Relaxed structures from a DFT study of Ti on Si's site at the Si core of the Frank partial of vacancy type in SiC (P63mc)

They can include metastable forms and reference structures, such as a clean host or a free molecule. Learned potentials proposed many of the starting structures, and made any amorphous part.

The defect in the dipole's cell (C360Si359Ti, charge +2, net moment 2 μB), relaxed in r2SCAN:
720
Lattice="15.9459 -19.0004 0.0069 16.0182 19.0004 0.1043 0 0 12.3107" pbc="T T T"
Si 19.471 -8.43 0.049
C 21.255 -8.982 0.054
Si 24.794 -8.023 0.068
C 14.192 -6.49 0.051
C 19.479 -6.542 0.073
C 24.794 -6.135 0.07
Si 15.976 -5.932 0.069
Si 21.229 -5.858 0.07
C 16.022 -4.06 0.106
C 21.245 -3.992 0.093
C 10.704 -3.71 0.071
Si 17.783 -3.439 0.11
Si 12.544 -3.34 0.105
C 17.855 -1.565 0.148
Si 21.278 -0.92 0.116
C 8.99 2.877 0.117
Si 21.251 3.972 0.143
C 10.689 5.616 0.116
Si 7.118 5.757 0.065
C 21.279 5.834 0.107
C 16.01 5.932 0.123
Si 12.46 6.386 0.118
Si 17.772 6.571 0.114
C 7.129 7.665 0.064
C 12.467 8.265 0.096
C 17.77 8.462 0.09
Si 10.659 8.694 0.086
Si 15.994 9.08 0.09
C 10.66 10.582 0.066
C 12.681 -1.512 0.189
Si 10.979 -0.869 0.247
Si 16.118 -0.934 0.161
C 16.116 0.931 0.191
Si 14.384 1.555 0.207
Si 19.507 1.551 0.209
C 14.29 3.414 0.162
C 19.489 3.418 0.153
Si 10.737 3.761 0.153
Si 16.031 4.06 0.152
C 11.04 0.919 0.293
C 21.231 0.903 0.274
Si 9.233 1.05 0.397
Si 6.333 0.247 1.22
C 4.494 -0.355 1.349
C 7.996 -3.327 1.401
C 2.633 -2.901 1.444
Si 4.458 -2.31 1.417
Si 0.801 0.329 1.426
C 25.381 0.404 1.364
C 16.792 -16.749 1.469
C 18.623 -14.195 1.519
C 13.244 -14.034 1.5
Si 15.039 -13.483 1.513
Si 20.408 -13.51 1.546
C 15.045 -11.568 1.543
C 9.73 -11.112 1.518
Si 13.286 -10.826 1.536
C 7.945 -8.396 1.5
Si 11.513 -8.154 1.539
C 6.164 -5.681 1.475
Si 7.969 -5.237 1.459
C 30.91 -0.301 1.538
Si 27.257 0.543 1.482
C 6.351 2.291 1.475
Si 2.668 2.885 1.469
C 20.404 -11.581 1.573
Si 18.608 -10.992 1.561
C 18.598 -9.092 1.581
C 13.265 -8.934 1.555
C 23.924 -8.731 1.601
Si 16.827 -8.457 1.577
Si 22.122 -8.286 1.596
C 16.84 -6.567 1.604
C 22.126 -6.401 1.611
C 11.516 -6.269 1.557
Si 18.603 -5.937 1.614
Si 13.336 -5.836 1.592
Si 23.865 -5.653 1.601
C 18.637 -4.064 1.643
C 13.391 -3.984 1.64
C 23.86 -3.747 1.599
Si 20.382 -3.404 1.644
Si 25.599 -3.055 1.598
Si 9.81 -3.022 1.614
C 29.122 -2.923 1.567
Ti 24.003 -1.061 1.555
C 27.401 2.527 1.565
Si 29.212 3.037 1.576
Si 8.035 3.322 1.629
Si 23.884 3.77 1.573
C 8.03 5.228 1.617
C 23.935 5.619 1.59
Si 25.755 5.989 1.6
Si 9.778 6.11 1.646
Si 20.417 6.498 1.642
C 9.796 7.995 1.628
Si 7.982 8.386 1.605
C 15.123 8.427 1.634
C 20.42 8.381 1.62
Si 23.995 8.712 1.608
Si 13.331 8.949 1.631
Si 18.658 9.073 1.624
C 13.321 10.85 1.608
C 18.644 10.973 1.606
Si 11.515 11.306 1.602
Si 22.203 11.406 1.601
Si 16.862 11.633 1.604
C 11.5 13.23 1.59
C 16.845 13.556 1.583
Si 13.231 14.097 1.582
Si 18.643 14.171 1.576
Si 14.989 16.761 1.555
Si 15.174 -3.42 1.65
C 15.265 -1.554 1.698
C 20.468 -1.546 1.686
Si 13.543 -0.914 1.726
Si 18.706 -0.939 1.694
C 18.683 0.925 1.748
Si 16.948 1.564 1.731
C 11.677 3.327 1.704
C 22.105 3.313 1.683
C 16.892 3.439 1.694
Si 13.411 3.998 1.696
Si 18.639 4.055 1.688
C 13.371 5.849 1.662
C 18.641 5.928 1.657
Si 15.127 6.541 1.657
C 9.93 -1.181 1.817
C 13.562 0.928 1.756
Si 11.829 1.515 1.807
Si 22.134 1.46 1.836
C 8.76 -0.101 2.064
C 7.301 -0.571 2.579
Si 7.177 -2.527 2.895
Si 3.565 0.311 2.92
Si 24.6 1.215 2.87
C 14.057 -16.687 3.007
Si 15.885 -16.092 3.015
C 15.921 -14.169 3.047
Si 12.386 -13.304 3.044
Si 8.847 -7.86 3.039
C 8.831 -5.958 3.016
Si 5.313 -4.956 3.006
C 5.346 -3.006 2.966
C 1.727 -0.322 2.956
C 3.591 2.242 2.999
Si 5.402 2.918 3.024
Si 17.717 -13.55 3.062
C 17.72 -11.633 3.093
C 12.382 -11.391 3.07
Si 15.944 -10.968 3.087
Si 21.265 -10.875 3.119
Si 10.637 -10.578 3.06
C 15.935 -9.073 3.109
C 21.255 -8.983 3.127
C 10.599 -8.685 3.07
Si 14.176 -8.369 3.101
Si 19.471 -8.431 3.126
Si 24.794 -8.023 3.136
C 14.192 -6.49 3.128
C 19.478 -6.543 3.15
C 24.795 -6.135 3.13
Si 15.977 -5.932 3.147
Si 10.658 -5.58 3.096
Si 26.529 -5.277 3.143
C 10.704 -3.71 3.149
C 26.515 -3.312 3.149
Si 28.196 -2.308 3.107
C 28.097 -0.263 3.05
Si 29.988 0.364 3.079
C 24.699 3.046 3.088
Si 26.563 3.311 3.11
C 5.387 4.878 3.078
C 26.601 5.231 3.136
Si 7.118 5.757 3.142
Si 23.078 6.314 3.137
C 7.129 7.665 3.141
C 23.079 8.19 3.145
C 10.66 10.582 3.143
C 21.305 10.839 3.142
C 15.977 10.984 3.146
Si 14.18 11.557 3.143
Si 19.541 11.581 3.141
C 14.152 13.5 3.123
C 19.53 13.504 3.119
Si 15.937 14.19 3.118
C 15.912 16.12 3.097
Si 17.735 16.751 3.085
Si 21.228 -5.86 3.158
C 16.022 -4.06 3.183
C 21.242 -3.997 3.176
Si 17.783 -3.439 3.189
Si 12.544 -3.34 3.183
Si 22.961 -3.294 3.19
C 17.855 -1.566 3.23
Si 16.118 -0.935 3.239
C 8.99 2.877 3.194
C 14.291 3.413 3.239
C 19.493 3.418 3.23
Si 10.737 3.761 3.23
Si 21.255 3.969 3.22
Si 16.031 4.06 3.23
C 10.689 5.616 3.193
C 21.281 5.831 3.178
C 16.01 5.932 3.2
Si 12.46 6.385 3.196
Si 17.772 6.57 3.192
C 12.467 8.265 3.174
C 17.77 8.462 3.167
Si 10.659 8.694 3.164
Si 21.324 8.947 3.154
Si 15.994 9.08 3.168
C 12.681 -1.512 3.266
C 23.04 -1.444 3.271
Si 10.979 -0.869 3.325
Si 21.289 -0.922 3.267
C 16.117 0.93 3.271
Si 14.385 1.554 3.285
Si 19.531 1.552 3.294
C 11.04 0.919 3.371
C 21.277 0.91 3.371
Si 9.233 1.05 3.474
Si 6.333 0.247 4.298
C 4.494 -0.356 4.426
C 16.792 -16.75 4.548
Si 7.969 -5.237 4.537
C 7.996 -3.327 4.479
C 2.633 -2.902 4.522
Si 4.458 -2.31 4.495
Si 0.8 0.328 4.505
C 25.298 0.435 4.463
Si 2.668 2.885 4.547
C 18.623 -14.195 4.597
C 13.238 -14.04 4.578
Si 15.036 -13.487 4.59
Si 20.408 -13.51 4.624
C 15.043 -11.57 4.62
C 20.405 -11.581 4.65
C 9.732 -11.109 4.595
Si 18.608 -10.992 4.639
Si 13.286 -10.826 4.614
C 13.265 -8.934 4.632
C 7.945 -8.396 4.577
Si 11.512 -8.154 4.616
C 11.516 -6.269 4.635
C 6.164 -5.681 4.553
C 29.123 -2.927 4.649
C 30.91 -0.303 4.62
Si 27.222 0.525 4.575
C 6.351 2.291 4.553
C 27.377 2.512 4.644
Si 14.987 16.759 4.636
C 18.599 -9.093 4.659
C 23.926 -8.733 4.675
Si 16.827 -8.457 4.655
Si 22.117 -8.299 4.675
C 16.84 -6.568 4.682
C 22.117 -6.431 4.689
Si 18.603 -5.938 4.693
Si 13.335 -5.836 4.67
Si 23.863 -5.709 4.688
C 18.634 -4.066 4.722
C 13.39 -3.984 4.717
C 23.849 -3.893 4.688
Si 15.174 -3.42 4.728
Si 20.376 -3.404 4.729
Si 9.81 -3.022 4.691
Si 25.491 -2.969 4.687
Si 24.211 -1.099 4.665
Si 29.2 3.027 4.655
Si 8.035 3.321 4.707
Si 23.88 3.782 4.657
C 8.03 5.227 4.694
C 23.938 5.628 4.663
C 13.372 5.847 4.739
C 18.642 5.928 4.733
Si 25.757 5.993 4.68
Si 9.779 6.109 4.723
Si 15.128 6.54 4.735
Si 20.419 6.498 4.717
C 9.798 7.992 4.705
Si 7.984 8.385 4.682
C 15.124 8.426 4.711
C 20.42 8.381 4.696
Si 23.996 8.713 4.685
Si 13.332 8.947 4.709
Si 18.659 9.073 4.701
C 13.322 10.848 4.685
C 18.644 10.973 4.683
Si 11.515 11.302 4.682
Si 22.203 11.406 4.679
Si 16.862 11.632 4.681
C 11.502 13.224 4.671
C 16.845 13.556 4.661
Si 13.229 14.095 4.661
Si 18.642 14.171 4.653
C 15.264 -1.554 4.776
C 20.438 -1.546 4.788
Si 13.542 -0.914 4.803
Si 18.696 -0.937 4.782
C 13.562 0.928 4.833
C 18.689 0.928 4.825
Si 16.952 1.565 4.807
C 11.678 3.327 4.781
C 22.096 3.345 4.766
C 16.894 3.44 4.771
Si 13.411 3.997 4.773
Si 18.641 4.054 4.766
C 9.929 -1.181 4.894
Si 11.829 1.515 4.885
Si 22.172 1.502 4.954
C 8.76 -0.102 5.142
C 7.3 -0.571 5.656
Si 24.492 1.27 5.926
C 5.346 -3.006 6.044
Si 7.177 -2.527 5.973
C 1.727 -0.323 6.034
Si 3.565 0.311 5.998
C 14.05 -16.692 6.084
Si 15.881 -16.094 6.092
C 15.918 -14.171 6.124
Si 17.715 -13.552 6.139
Si 12.386 -13.3 6.122
C 12.385 -11.388 6.148
Si 10.638 -10.576 6.137
C 10.6 -8.684 6.148
Si 8.847 -7.86 6.116
C 8.831 -5.958 6.094
Si 5.313 -4.956 6.084
C 28.08 -0.272 6.128
C 3.591 2.241 6.077
Si 5.402 2.918 6.102
C 17.719 -11.634 6.17
Si 15.943 -10.969 6.165
Si 21.265 -10.879 6.198
C 15.935 -9.074 6.186
C 21.253 -8.991 6.207
Si 14.176 -8.369 6.179
Si 19.472 -8.432 6.204
Si 24.802 -8.037 6.219
C 14.191 -6.49 6.206
C 19.479 -6.544 6.228
C 24.805 -6.167 6.218
Si 15.976 -5.932 6.224
Si 21.232 -5.864 6.232
Si 10.658 -5.58 6.173
Si 26.524 -5.262 6.218
C 10.703 -3.71 6.226
Si 22.985 -3.316 6.226
C 26.499 -3.331 6.21
Si 28.171 -2.328 6.183
C 23.143 -1.421 6.217
Si 29.978 0.358 6.156
C 24.705 3.085 6.175
Si 26.553 3.321 6.192
C 5.386 4.877 6.155
C 26.606 5.24 6.214
Si 7.118 5.757 6.22
Si 23.078 6.319 6.215
C 7.13 7.663 6.218
C 23.079 8.194 6.222
C 17.771 8.462 6.245
Si 10.663 8.688 6.242
Si 21.324 8.947 6.232
Si 15.995 9.079 6.245
C 10.666 10.57 6.221
C 21.305 10.839 6.22
C 15.977 10.983 6.224
Si 14.18 11.556 6.221
Si 19.54 11.581 6.218
C 14.152 13.498 6.202
C 19.53 13.503 6.197
Si 15.936 14.189 6.196
C 15.912 16.118 6.176
Si 17.735 16.751 6.163
C 16.02 -4.061 6.261
C 21.248 -3.997 6.252
Si 17.78 -3.439 6.268
Si 12.543 -3.34 6.26
C 17.846 -1.566 6.312
C 12.679 -1.512 6.343
Si 16.114 -0.935 6.319
Si 21.34 -0.916 6.313
C 16.118 0.931 6.347
C 8.989 2.877 6.272
C 14.291 3.413 6.317
C 19.493 3.418 6.309
Si 10.737 3.761 6.308
Si 21.25 3.982 6.3
Si 16.032 4.06 6.307
C 10.69 5.615 6.27
C 21.279 5.842 6.259
C 16.011 5.932 6.277
Si 12.461 6.383 6.274
Si 17.773 6.57 6.269
C 12.471 8.26 6.252
Si 10.978 -0.869 6.402
C 11.039 0.919 6.448
Si 19.535 1.55 6.374
Si 14.385 1.555 6.362
C 21.273 0.912 6.452
Si 9.232 1.05 6.552
Si 6.333 0.247 7.376
C 4.494 -0.356 7.504
C 25.266 0.453 7.51
C 16.789 -16.751 7.625
C 6.164 -5.681 7.631
Si 7.969 -5.237 7.615
C 7.996 -3.327 7.557
C 2.633 -2.902 7.599
Si 4.458 -2.311 7.572
Si 0.797 0.327 7.582
Si 27.197 0.53 7.64
C 6.351 2.291 7.63
Si 2.666 2.884 7.624
C 18.621 -14.197 7.675
C 13.237 -14.04 7.656
Si 15.035 -13.487 7.668
Si 20.407 -13.512 7.702
C 15.044 -11.57 7.698
C 20.404 -11.583 7.729
C 9.733 -11.106 7.673
Si 18.608 -10.993 7.717
Si 13.287 -10.825 7.691
C 18.598 -9.094 7.736
C 13.265 -8.933 7.71
Si 16.828 -8.457 7.732
C 7.945 -8.395 7.655
Si 11.512 -8.153 7.694
C 11.516 -6.269 7.712
Si 13.335 -5.836 7.747
Si 25.498 -2.972 7.75
C 29.117 -2.931 7.724
Si 24.224 -1.103 7.7
C 30.904 -0.305 7.696
C 27.373 2.516 7.72
Si 29.195 3.026 7.731
Si 23.881 3.796 7.734
C 23.937 5.639 7.744
C 11.501 13.22 7.746
C 16.845 13.556 7.738
Si 13.225 14.092 7.737
Si 18.642 14.17 7.731
Si 14.982 16.757 7.711
C 23.926 -8.741 7.756
Si 22.118 -8.302 7.751
C 16.84 -6.568 7.76
C 22.118 -6.434 7.766
Si 18.604 -5.937 7.769
Si 23.866 -5.712 7.757
C 18.637 -4.064 7.798
C 13.389 -3.985 7.795
C 23.847 -3.893 7.755
Si 15.172 -3.42 7.805
Si 20.384 -3.405 7.797
Si 9.81 -3.022 7.769
C 20.472 -1.546 7.838
Si 18.712 -0.938 7.848
Si 8.035 3.321 7.785
C 16.894 3.439 7.849
C 22.095 3.352 7.843
Si 18.641 4.054 7.844
C 8.03 5.227 7.772
C 13.372 5.846 7.817
C 18.642 5.929 7.812
Si 25.758 5.998 7.757
Si 9.779 6.107 7.801
Si 15.128 6.54 7.812
Si 20.418 6.502 7.797
C 9.799 7.989 7.783
Si 7.984 8.381 7.761
C 15.125 8.426 7.789
C 20.42 8.384 7.776
Si 23.996 8.714 7.763
Si 13.333 8.946 7.786
Si 18.658 9.074 7.78
C 13.323 10.847 7.763
C 18.644 10.973 7.761
Si 11.516 11.303 7.758
Si 22.202 11.406 7.757
Si 16.862 11.632 7.759
C 15.257 -1.555 7.853
Si 13.538 -0.914 7.88
C 13.56 0.928 7.91
C 18.688 0.926 7.901
Si 16.952 1.564 7.884
C 11.677 3.327 7.859
Si 13.411 3.997 7.85
C 9.93 -1.181 7.972
Si 11.828 1.515 7.962
Si 22.166 1.508 8.031
C 8.76 -0.101 8.22
C 7.301 -0.571 8.734
Si 24.483 1.275 8.986
C 5.346 -3.006 9.121
Si 7.177 -2.527 9.05
C 1.727 -0.323 9.11
Si 3.565 0.311 9.075
C 14.049 -16.692 9.16
Si 15.88 -16.095 9.169
C 15.918 -14.171 9.202
Si 17.715 -13.552 9.217
Si 12.386 -13.3 9.199
C 17.719 -11.634 9.249
C 12.385 -11.388 9.226
Si 15.943 -10.969 9.242
Si 10.638 -10.576 9.216
C 10.6 -8.684 9.226
Si 8.847 -7.86 9.195
C 8.831 -5.958 9.172
Si 5.313 -4.956 9.162
C 23.141 -1.421 9.242
C 28.069 -0.271 9.199
Si 29.973 0.359 9.23
C 3.591 2.241 9.154
Si 5.402 2.918 9.18
C 5.386 4.877 9.233
Si 17.735 16.75 9.239
Si 21.265 -10.879 9.277
C 15.935 -9.074 9.264
C 21.253 -8.991 9.285
Si 14.176 -8.369 9.256
Si 19.472 -8.432 9.282
Si 24.801 -8.036 9.296
C 14.191 -6.49 9.284
C 19.479 -6.544 9.305
C 24.804 -6.164 9.296
Si 15.976 -5.932 9.301
Si 21.231 -5.864 9.306
Si 10.658 -5.58 9.251
Si 26.524 -5.262 9.288
C 16.02 -4.061 9.338
C 21.248 -3.997 9.327
C 10.704 -3.71 9.304
Si 17.78 -3.439 9.341
Si 12.543 -3.34 9.338
Si 22.984 -3.314 9.282
C 26.498 -3.332 9.285
Si 28.168 -2.326 9.256
C 8.99 2.877 9.35
C 24.704 3.087 9.251
Si 26.551 3.321 9.268
C 26.606 5.241 9.291
C 10.69 5.615 9.349
Si 7.118 5.756 9.298
C 21.279 5.842 9.339
Si 23.078 6.319 9.296
Si 17.773 6.571 9.347
C 7.13 7.663 9.298
C 23.079 8.193 9.302
C 12.47 8.26 9.329
C 17.77 8.462 9.323
Si 10.663 8.688 9.319
Si 21.324 8.947 9.311
Si 15.995 9.08 9.323
C 10.666 10.571 9.299
C 21.305 10.839 9.298
C 15.977 10.983 9.302
Si 14.18 11.556 9.298
Si 19.54 11.581 9.296
C 14.152 13.498 9.279
C 19.53 13.503 9.274
Si 15.936 14.188 9.273
C 15.912 16.118 9.251
C 17.846 -1.567 9.375
C 12.68 -1.512 9.422
Si 16.113 -0.935 9.39
Si 21.338 -0.918 9.376
C 16.113 0.93 9.421
Si 19.529 1.549 9.45
Si 14.383 1.555 9.438
C 14.29 3.414 9.394
C 19.492 3.418 9.388
Si 10.737 3.761 9.386
Si 21.251 3.983 9.377
Si 16.031 4.06 9.384
C 16.011 5.932 9.355
Si 12.461 6.383 9.351
Si 10.978 -0.869 9.481
C 11.04 0.919 9.526
C 21.268 0.909 9.529
Si 9.233 1.05 9.63
Si 6.333 0.247 10.454
C 7.996 -3.327 10.634
C 4.494 -0.356 10.581
C 25.261 0.453 10.574
C 16.792 -16.75 10.701
C 13.238 -14.04 10.733
Si 15.035 -13.487 10.746
C 7.945 -8.396 10.734
C 6.164 -5.681 10.708
Si 7.969 -5.237 10.692
C 2.633 -2.902 10.676
Si 4.458 -2.311 10.65
Si 24.216 -1.095 10.731
Si 0.8 0.328 10.657
Si 27.198 0.533 10.713
C 6.351 2.291 10.708
Si 2.668 2.885 10.701
C 18.622 -14.196 10.752
Si 20.407 -13.51 10.78
C 15.044 -11.57 10.776
C 20.404 -11.581 10.807
C 9.732 -11.108 10.751
Si 18.608 -10.992 10.794
Si 13.286 -10.825 10.769
C 18.599 -9.093 10.814
C 13.265 -8.933 10.788
C 23.926 -8.733 10.837
Si 16.827 -8.457 10.81
Si 22.117 -8.298 10.828
Si 11.513 -8.153 10.772
C 16.839 -6.568 10.837
C 22.117 -6.429 10.844
C 11.516 -6.269 10.79
Si 18.603 -5.939 10.846
Si 13.335 -5.836 10.825
Si 23.862 -5.706 10.827
C 23.848 -3.887 10.823
Si 9.81 -3.022 10.847
Si 25.492 -2.966 10.812
C 29.122 -2.926 10.798
C 30.909 -0.303 10.769
C 27.374 2.514 10.796
Si 29.197 3.026 10.808
Si 23.885 3.781 10.815
C 23.938 5.629 10.825
Si 25.758 5.994 10.835
Si 7.984 8.385 10.839
Si 23.996 8.713 10.842
C 13.321 10.849 10.841
C 18.644 10.973 10.839
Si 11.514 11.303 10.834
Si 22.203 11.406 10.835
Si 16.862 11.633 10.837
C 11.501 13.226 10.822
C 16.845 13.556 10.816
Si 13.229 14.096 10.814
Si 18.642 14.171 10.809
Si 14.986 16.759 10.786
C 18.633 -4.067 10.874
C 13.39 -3.984 10.873
Si 15.174 -3.42 10.883
Si 20.375 -3.406 10.867
C 15.264 -1.554 10.93
C 20.436 -1.55 10.89
Si 18.691 -0.937 10.913
Si 8.035 3.321 10.862
C 11.677 3.327 10.937
C 22.097 3.344 10.921
C 16.891 3.44 10.927
Si 13.411 3.997 10.929
Si 18.639 4.055 10.92
C 8.03 5.227 10.85
C 13.372 5.848 10.896
C 18.641 5.929 10.89
Si 9.779 6.109 10.879
Si 15.128 6.541 10.89
Si 20.417 6.499 10.876
C 9.798 7.992 10.861
C 15.124 8.427 10.867
C 20.42 8.382 10.855
Si 13.332 8.948 10.863
Si 18.658 9.073 10.858
Si 13.542 -0.914 10.958
C 13.562 0.928 10.988
C 18.673 0.926 10.973
Si 11.829 1.515 11.04
Si 16.943 1.565 10.959
C 9.93 -1.181 11.05
Si 22.151 1.502 11.105
C 8.76 -0.101 11.298
C 7.3 -0.571 11.812
Si 7.177 -2.527 12.128
Si 24.485 1.238 12.078
C 14.056 -16.688 12.237
Si 15.885 -16.092 12.246
C 8.831 -5.958 12.25
Si 5.313 -4.956 12.24
C 5.346 -3.006 12.199
C 23.045 -1.426 12.192
C 1.727 -0.322 12.188
Si 3.565 0.311 12.152
C 3.591 2.242 12.232
C 15.92 -14.169 12.28
Si 17.717 -13.55 12.294
Si 12.386 -13.301 12.277
C 17.72 -11.633 12.326
C 12.384 -11.389 12.303
Si 15.943 -10.968 12.32
Si 10.637 -10.577 12.293
C 15.935 -9.073 12.342
C 10.6 -8.685 12.304
Si 14.176 -8.369 12.334
Si 8.847 -7.86 12.272
Si 10.658 -5.579 12.329
Si 22.963 -3.29 12.322
C 26.511 -3.305 12.347
Si 28.194 -2.306 12.33
C 28.095 -0.264 12.268
Si 29.987 0.364 12.303
Si 5.402 2.918 12.257
C 24.71 3.058 12.337
Si 26.558 3.313 12.348
C 5.387 4.878 12.311
C 15.912 16.12 12.329
Si 17.735 16.751 12.317
Si 21.265 -10.875 12.355
Si 26.527 -5.276 12.363
C 26.605 5.235 12.369
Si 23.078 6.313 12.374
C 23.079 8.19 12.379
Si 21.324 8.947 12.389
C 21.305 10.839 12.376
C 15.977 10.984 12.38
Si 14.18 11.557 12.375
Si 19.541 11.581 12.374
C 14.152 13.5 12.356
C 19.53 13.503 12.352
Si 15.937 14.19 12.351
